Relaxed structures: Fm-3m PbTe(110) on P42/nmc ZrO2(101)

3 cells of PbTe(110) on 4 of ZrO2(101), with [001] along [10-1]; the film is strained by +4.2% and −2.8% in the plane and −1.8% along its normal. The learned potential PET-MAD placed the film on the substrate, for up to three pairs of terminations. DFT then relaxed up to 6 Å on each side of the interface, with the rest of the substrate held and the rest of the film rigid, and the same atoms of each slab alone.

The interface (112 O, 30 Pb, 30 Te and 56 Zr atoms), relaxed in r2SCAN+rVV10:
228
Lattice="0 6.3232 0 -14.3834 0 0 0 0 56" pbc="T T F"
O -12.605 5.756 6.937
O -9.009 5.756 6.937
O -5.413 5.756 6.937
O -1.818 5.756 6.937
O -14.381 2.259 7.153
O -10.786 2.259 7.153
O -7.19 2.259 7.153
O -3.594 2.259 7.153
Zr -12.59 1.315 7.767
Zr -8.994 1.315 7.767
Zr -5.399 1.315 7.767
Zr -1.803 1.315 7.767
Zr -14.365 4.576 7.883
Zr -10.769 4.576 7.883
Zr -7.173 4.576 7.883
Zr -3.577 4.576 7.883
O -12.579 3.701 8.455
O -8.983 3.701 8.455
O -5.387 3.701 8.455
O -1.791 3.701 8.455
O -10.796 0.112 8.714
O -7.2 0.112 8.714
O -3.604 0.112 8.714
O -0.009 0.112 8.714
O -12.59 1.537 9.851
O -8.995 1.537 9.851
O -5.399 1.537 9.851
O -1.803 1.537 9.851
O -14.379 4.298 10.119
O -10.783 4.298 10.119
O -7.187 4.298 10.119
O -3.591 4.298 10.119
Zr -12.584 3.415 10.711
Zr -8.988 3.415 10.711
Zr -5.392 3.415 10.711
Zr -1.796 3.415 10.711
Zr -14.382 0.289 10.766
Zr -10.786 0.289 10.766
Zr -7.19 0.289 10.766
Zr -3.594 0.289 10.766
O -12.584 5.743 11.338
O -8.988 5.743 11.338
O -5.393 5.743 11.338
O -1.797 5.743 11.338
O -10.789 2.171 11.617
O -7.193 2.171 11.617
O -3.597 2.171 11.617
O -0.001 2.171 11.617
O -12.585 3.611 12.801
O -8.99 3.611 12.801
O -5.394 3.611 12.801
O -1.798 3.611 12.801
O -10.787 0.022 13.096
O -7.192 0.022 13.096
O -3.596 0.022 13.096
O 0 0.022 13.096
Zr -10.787 2.328 13.688
Zr -7.192 2.328 13.688
Zr -3.596 2.328 13.688
Zr 0 2.328 13.688
Zr -12.585 5.489 13.688
Zr -8.99 5.489 13.688
Zr -5.394 5.489 13.688
Zr -1.798 5.489 13.688
O -12.585 1.471 14.28
O -8.99 1.471 14.28
O -5.394 1.471 14.28
O -1.798 1.471 14.28
O -10.787 4.206 14.575
O -7.192 4.206 14.575
O -3.596 4.206 14.575
O 0 4.206 14.575
O -12.585 5.655 15.759
O -8.99 5.655 15.759
O -5.394 5.655 15.759
O -1.798 5.655 15.759
O -10.787 2.067 16.053
O -7.192 2.067 16.053
O -3.596 2.067 16.053
O 0 2.067 16.053
Zr -12.585 1.211 16.646
Zr -8.99 1.211 16.646
Zr -5.394 1.211 16.646
Zr -1.798 1.211 16.646
Zr -10.787 4.372 16.646
Zr -7.192 4.372 16.646
Zr -3.596 4.372 16.646
Zr 0 4.372 16.646
O -12.585 3.516 17.238
O -8.99 3.516 17.238
O -5.394 3.516 17.238
O -1.798 3.516 17.238
O -10.787 6.251 17.532
O -7.192 6.251 17.532
O -3.596 6.251 17.532
O 0 6.251 17.532
O -12.585 1.377 18.716
O -8.99 1.377 18.716
O -5.394 1.377 18.716
O -1.798 1.377 18.716
O -10.787 4.112 19.011
O -7.192 4.112 19.011
O -3.596 4.112 19.011
O 0 4.112 19.011
Zr -10.787 0.094 19.603
Zr -7.192 0.094 19.603
Zr -3.596 0.094 19.603
Zr 0 0.094 19.603
Zr -12.585 3.256 19.603
Zr -8.99 3.256 19.603
Zr -5.394 3.256 19.603
Zr -1.798 3.256 19.603
O -12.585 5.561 20.195
O -8.99 5.561 20.195
O -5.394 5.561 20.195
O -1.798 5.561 20.195
O -10.787 1.973 20.49
O -7.192 1.973 20.49
O -3.596 1.973 20.49
O 0 1.973 20.49
O -12.585 3.385 21.683
O -8.975 3.418 21.675
O -1.813 3.418 21.676
O -5.394 3.484 21.666
O -7.251 6.149 21.939
O -3.537 6.149 21.938
O -10.784 6.153 22.015
O -0.003 6.154 22.016
Zr -7.146 2.189 22.538
Zr -3.643 2.19 22.537
Zr -10.789 2.072 22.583
Zr 0 2.072 22.584
Zr -12.586 5.248 22.554
Zr -8.975 5.272 22.574
Zr -1.813 5.273 22.573
Zr -5.394 5.404 22.554
O -5.394 1.228 22.775
O -12.585 1.267 23.249
O -8.941 1.349 23.238
O -1.848 1.348 23.237
O -7.162 4.093 23.445
O -3.627 4.093 23.446
O -10.771 3.927 23.47
O -0.016 3.928 23.468
O -12.585 5.353 24.576
O -9.022 5.511 24.64
O -1.767 5.511 24.639
O -5.394 5.666 24.653
O -6.972 1.872 24.815
O -3.815 1.872 24.815
O -10.744 1.656 25.023
O -0.043 1.657 25.018
Zr -8.783 1.102 25.424
Zr -2.002 1.102 25.424
Zr -14.351 4.029 25.518
Zr -10.822 4.027 25.52
Zr -7.17 4.348 25.468
Zr -3.619 4.348 25.468
Zr -12.586 0.826 25.587
Zr -5.393 1.07 25.885
O -12.588 3.089 26.049
O -8.865 3.275 25.979
O -1.922 3.275 25.977
O -5.394 3.515 26.175
O -7.259 6.189 26.456
O -3.529 6.188 26.457
O -14.101 5.718 26.61
O -11.074 5.714 26.612
Te -10.194 2.086 28.701
Te -0.599 2.085 28.701
Te -5.396 1.748 28.83
Pb -10.257 5.388 28.813
Pb -0.536 5.388 28.812
Pb -5.396 5.014 29
Pb -12.588 2.023 30.824
Pb -7.883 1.932 30.907
Pb -2.909 1.933 30.907
Te -12.589 5.184 30.905
Te -7.718 5.071 31.004
Te -3.074 5.072 31.003
Te -10.191 1.947 33.234
Te -5.396 1.947 33.234
Te -0.602 1.947 33.234
Pb -10.191 5.108 33.234
Pb -5.396 5.108 33.234
Pb -0.602 5.108 33.234
Pb -12.588 1.947 35.492
Pb -7.794 1.947 35.492
Pb -2.999 1.947 35.492
Te -12.588 5.108 35.492
Te -7.794 5.108 35.492
Te -2.999 5.108 35.492
Te -10.191 1.947 37.751
Te -5.396 1.947 37.751
Te -0.602 1.947 37.751
Pb -10.191 5.108 37.751
Pb -5.396 5.108 37.751
Pb -0.602 5.108 37.751
Pb -12.588 1.947 40.009
Pb -7.794 1.947 40.009
Pb -2.999 1.947 40.009
Te -12.588 5.108 40.009
Te -7.794 5.108 40.009
Te -2.999 5.108 40.009
Te -10.191 1.947 42.267
Te -5.396 1.947 42.267
Te -0.602 1.947 42.267
Pb -10.191 5.108 42.267
Pb -5.396 5.108 42.267
Pb -0.602 5.108 42.267
Pb -12.588 1.947 44.525
Pb -7.794 1.947 44.525
Pb -2.999 1.947 44.525
Te -12.588 5.108 44.525
Te -7.794 5.108 44.525
Te -2.999 5.108 44.525
Te -10.195 1.939 46.81
Te -5.401 1.939 46.81
Te -0.606 1.939 46.81
Pb -10.177 5.105 47.031
Pb -5.383 5.105 47.031
Pb -0.588 5.105 47.031
Pb -12.589 1.953 48.8
Pb -7.795 1.953 48.8
Pb -3 1.953 48.8
Te -12.58 5.106 49.07
Te -7.785 5.106 49.07
Te -2.991 5.106 49.07

The strained slab of Fm-3m PbTe(110) alone (30 Pb and 30 Te atoms), relaxed in r2SCAN+rVV10:
60
Lattice="0 6.3232 0 -14.3834 0 0 0 0 33.6" pbc="T T F"
Te -10.205 1.91 6.62
Te -5.403 1.902 6.62
Te -0.604 1.907 6.617
Pb -10.193 5.177 6.865
Pb -5.402 5.188 6.873
Pb -0.601 5.178 6.869
Pb -12.592 1.933 8.668
Pb -7.8 1.932 8.666
Pb -3.005 1.938 8.665
Te -12.592 5.083 8.857
Te -7.797 5.081 8.859
Te -3.003 5.087 8.857
Te -10.193 1.94 11.148
Te -5.398 1.94 11.148
Te -0.604 1.94 11.148
Pb -10.193 5.101 11.148
Pb -5.398 5.101 11.148
Pb -0.604 5.101 11.148
Pb -12.59 1.94 13.406
Pb -7.795 1.94 13.406
Pb -3.001 1.94 13.406
Te -12.59 5.101 13.406
Te -7.795 5.101 13.406
Te -3.001 5.101 13.406
Te -10.193 1.94 15.664
Te -5.398 1.94 15.664
Te -0.604 1.94 15.664
Pb -10.193 5.101 15.664
Pb -5.398 5.101 15.664
Pb -0.604 5.101 15.664
Pb -12.59 1.94 17.922
Pb -7.795 1.94 17.922
Pb -3.001 1.94 17.922
Te -12.59 5.101 17.922
Te -7.795 5.101 17.922
Te -3.001 5.101 17.922
Te -10.193 1.94 20.18
Te -5.398 1.94 20.18
Te -0.604 1.94 20.18
Pb -10.193 5.101 20.18
Pb -5.398 5.101 20.18
Pb -0.604 5.101 20.18
Pb -12.59 1.94 22.439
Pb -7.795 1.94 22.439
Pb -3.001 1.94 22.439
Te -12.59 5.101 22.439
Te -7.795 5.101 22.439
Te -3.001 5.101 22.439
Te -10.197 1.932 24.723
Te -5.402 1.932 24.723
Te -0.608 1.932 24.723
Pb -10.179 5.098 24.945
Pb -5.384 5.098 24.945
Pb -0.59 5.098 24.945
Pb -12.591 1.946 26.714
Pb -7.796 1.946 26.714
Pb -3.002 1.946 26.714
Te -12.582 5.1 26.983
Te -7.787 5.1 26.983
Te -2.993 5.1 26.983
